Relaxed structures: P63/mmc RhTe(10-10) on Fd-3m ZnGa2O4(110)

2 cells of RhTe(10-10) on 1 of ZnGa2O4(110), with [0001] along [1-10]; the film is strained by +3.9% and +3.4% in the plane and −4.1% along its normal. The learned potential PET-MAD placed the film on the substrate, for up to three pairs of terminations. DFT then relaxed up to 6 Å on each side of the interface, with the rest of the substrate held and the rest of the film rigid, and the same atoms of each slab alone.

The interface (28 Ga, 56 O, 16 Rh, 16 Te and 14 Zn atoms), relaxed in r2SCAN+rVV10:
130
Lattice="5.8848 0 0 0 8.3223 0 0 0 48" pbc="T T F"
O 2.953 4.869 7.072
O 2.944 1.288 7.452
Ga 2.947 3.179 7.495
Zn 2.944 6.181 8.466
O 1.551 2.928 8.821
O 4.336 2.924 8.827
O 1.428 7.407 8.776
O 4.459 7.407 8.776
Ga 1.605 0.915 8.854
Ga 4.281 0.913 8.857
Zn 0 3.943 9.079
O 0.002 0.962 9.96
Ga 0.002 7.223 10.034
O 2.943 1.165 10.226
Ga 2.942 3.124 10.307
O 2.942 5.07 10.337
O 0.001 5.299 10.349
Zn 0 2.032 11.671
O 1.576 3.222 11.708
O 4.307 3.221 11.708
Ga 1.485 5.237 11.689
Ga 4.399 5.237 11.688
O 1.31 7.183 11.673
O 4.574 7.184 11.674
Zn 2.942 8.228 11.748
O 2.942 5.106 13.018
O 0 5.296 13.018
Ga 2.942 3.121 13.152
Ga 0 7.282 13.152
O 0 0.945 13.287
O 2.942 1.135 13.287
Ga 1.471 1.04 14.624
Ga 4.414 1.04 14.624
O 1.605 3.026 14.624
O 4.279 3.026 14.624
Zn 0 4.161 14.624
Zn 2.942 6.242 14.624
O 1.337 7.377 14.624
O 4.548 7.377 14.624
O 0 0.945 15.96
O 2.942 1.135 15.96
Ga 2.942 3.121 16.095
Ga 0 7.282 16.095
O 2.942 5.106 16.229
O 0 5.296 16.229
Zn 2.942 0 17.566
Zn 0 2.081 17.566
O 1.605 3.216 17.566
O 4.279 3.216 17.566
Ga 1.471 5.202 17.566
Ga 4.414 5.202 17.566
O 1.337 7.187 17.566
O 4.548 7.187 17.566
O 2.942 5.106 18.903
O 0 5.296 18.903
Ga 2.942 3.121 19.037
Ga 0 7.282 19.037
O 0 0.945 19.172
O 2.942 1.135 19.172
Ga 1.471 1.04 20.508
Ga 4.414 1.04 20.508
O 1.605 3.026 20.508
O 4.279 3.026 20.508
Zn 0 4.161 20.508
Zn 2.942 6.242 20.508
O 1.337 7.377 20.508
O 4.548 7.377 20.508
O 0 0.945 21.845
O 2.942 1.135 21.845
Ga 2.942 3.121 21.98
Ga 0 7.282 21.98
O 2.942 5.106 22.114
O 0 5.296 22.114
O 1.596 3.222 23.441
O 4.29 3.223 23.445
Ga 1.474 5.212 23.432
Ga 4.415 5.209 23.433
O 1.319 7.177 23.449
Zn 2.946 8.255 23.389
Zn 5.884 2.068 23.452
O 4.571 7.174 23.455
O 2.947 5.09 24.762
O 0.006 5.265 24.785
O 2.96 1.173 24.917
Ga 2.939 3.14 24.895
Ga 0.007 7.223 25.029
O 5.877 0.997 25.141
Zn 0.008 4.028 26.241
Ga 1.581 0.942 26.269
Ga 4.319 0.931 26.277
Zn 2.972 6.308 26.33
O 1.397 7.415 26.303
O 4.526 7.399 26.331
O 1.593 2.937 26.378
O 4.274 3.019 26.413
O 2.967 1.111 27.62
O 2.619 5.051 27.796
Ga 2.961 3.076 27.858
Te 0.781 5.261 28.647
Te 0.08 1.135 29.032
Rh 4.417 3.023 30.102
Rh 1.537 3.157 30.072
Rh 1.5 7.356 30.114
Rh 4.524 7.541 30.153
Te 2.92 1.085 31.043
Te 3.197 5.295 30.961
Te 0.05 3.228 32.289
Te 0.056 7.371 32.273
Rh 1.558 5.307 33.233
Rh 1.487 1.148 33.348
Rh 4.426 1.128 33.294
Rh 4.501 5.318 33.337
Te 3.006 3.218 34.376
Te 3.006 7.379 34.376
Te 0.065 1.136 35.579
Te 0.065 5.297 35.579
Rh 1.534 3.213 36.673
Rh 4.475 3.217 36.673
Rh 1.534 7.374 36.673
Rh 4.475 7.378 36.673
Te 3.007 1.133 37.636
Te 3.007 5.294 37.636
Te 0.069 3.212 38.984
Te 0.069 7.373 38.984
Rh 1.607 1.123 39.815
Rh 4.409 1.136 39.812
Rh 1.607 5.284 39.815
Rh 4.409 5.297 39.812
Te 3.009 3.212 40.972
Te 3.009 7.373 40.972

The strained slab of P63/mmc RhTe(10-10) alone (16 Rh and 16 Te atoms), relaxed in r2SCAN+rVV10:
32
Lattice="5.8848 0 0 0 8.3223 0 0 0 25.6" pbc="T T F"
Te 0.092 1.105 6.82
Te 0.093 5.267 6.819
Rh 1.519 3.189 7.966
Rh 4.55 3.181 7.966
Rh 4.55 7.342 7.966
Rh 1.519 7.35 7.966
Te 3.035 1.105 8.807
Te 3.035 5.267 8.807
Te 0.092 3.188 10.127
Te 0.092 7.349 10.127
Rh 1.557 1.109 11.133
Rh 4.511 1.108 11.134
Rh 1.558 5.271 11.133
Rh 4.511 5.268 11.135
Te 3.034 3.19 12.199
Te 3.034 7.351 12.199
Te 0.094 1.108 13.401
Te 0.094 5.269 13.401
Rh 1.562 3.184 14.496
Rh 4.504 3.189 14.496
Rh 1.562 7.346 14.496
Rh 4.504 7.35 14.496
Te 3.036 1.105 15.459
Te 3.036 5.266 15.459
Te 0.098 3.183 16.807
Te 0.098 7.345 16.807
Rh 1.636 1.095 17.637
Rh 4.438 1.108 17.634
Rh 1.636 5.256 17.637
Rh 4.438 5.269 17.634
Te 3.038 3.184 18.794
Te 3.038 7.345 18.794
